Relaxed surfaces of Co5SiB2 (I4/mcm)

Miller indices refer to the conventional cell with roughly a = 5.5 Å, c = 9.9 Å. A slab's termination, or an adsorbate's site, needn't be the most stable one. Unless it was free, the lattice is the bulk crystal's, which may come from another functional.

A (105) slab (24 B, 60 Co and 12 Si atoms, net moment 67.2 μB), relaxed in r2SCAN with the first 37 atoms held:
96
Lattice="5.5038 0 0 -2.7519 14.5988 0 0 0 26.0587" pbc="T T F"
Co -0.894 7.88 11.011
B -0.701 12.012 10.964
Si 0 4.076 11.19
Co 4.61 0.272 11.369
B 2.051 10.739 11.416
Co 0.894 6.196 11.608
Co 0 10.078 11.65
Co -0.894 13.961 11.692
Co 3.646 5.287 11.931
B 3.453 9.418 11.884
Si 2.752 1.482 12.11
B 0.701 8.145 12.335
Co 0.894 12.277 12.289
Co 1.858 3.602 12.528
Co 2.752 7.485 12.57
Co -1.858 11.368 12.611
B -0.701 6.824 12.804
Co 4.61 2.693 12.85
Si 2.752 13.487 13.029
Co 1.858 9.683 13.209
B 2.051 5.552 13.255
Co 0.894 1.008 13.447
Co 0 4.891 13.489
Co -0.894 8.774 13.531
B 3.453 4.231 13.723
Co 3.646 0.099 13.77
Si 0 10.894 13.949
Co 0.894 7.089 14.128
B 0.701 2.958 14.175
Co 2.752 2.297 14.409
Co -0.894 13.013 14.367
Co 3.646 6.18 14.451
B 4.803 1.637 14.643
Co 1.858 12.104 14.689
Si 2.752 8.3 14.869
Co 1.858 4.496 15.048
B 2.051 0.364 15.094
Co 4.526 4.422 7.179
Co 1.817 3.662 7.425
B -0.691 6.324 7.739
Co 2.736 5.873 7.942
Co 3.659 1.876 7.972
B 0.699 5.27 7.967
Co 0.913 1.082 8.274
Si 2.682 11.764 8.481
B 3.392 3.834 8.646
Co 3.891 7.873 8.625
Co -0.005 3.225 8.917
Co 1.847 13.89 8.903
Co 0.76 7.065 9.011
B 2.047 2.579 9.09
Co -1.013 13.126 9.136
Si 0.092 9.291 9.247
B 4.817 1.284 9.541
Co -0.964 5.376 9.585
Co 2.759 0.654 9.808
Co 0.933 11.328 9.825
Co 1.853 4.568 9.869
B 0.688 0.022 10.001
Co -1.758 10.47 10.049
Si 2.723 6.695 10.23
B 0.652 13.301 10.446
Co 3.632 2.864 10.47
Co 1.844 8.776 10.686
Co 0.884 1.943 10.801
Co 2.763 12.654 10.756
Co -1.867 10.434 15.28
Co 2.75 14.311 15.277
Co 4.599 3.596 15.366
Co 0.889 9.518 15.608
B 0.656 13.695 15.601
Si -0.027 5.678 15.828
Co 0.991 1.889 16.016
B -2.08 12.365 16.064
Co 3.717 1.072 16.236
Co -0.916 7.794 16.2
Co -0.014 11.719 16.209
Co 1.788 6.997 16.477
B 2.083 11.094 16.536
Si 2.85 3.082 16.815
Co -1.017 13.851 16.901
Co 3.514 5.306 17.034
B -0.712 9.758 16.97
Co 1.792 13.086 17.145
Co 2.733 9.155 17.162
Co 1.143 4.493 17.424
B 0.644 8.52 17.434
Si -0.032 0.53 17.574
Co -1.756 11.258 17.84
Co -0.008 6.488 18.12
B 3.46 7.084 18.085
Co 0.881 10.509 18.077
B 2.07 6.027 18.315
Si 0.046 12.614 18.49
Co -0.951 8.696 18.645
Co 1.791 7.917 18.89
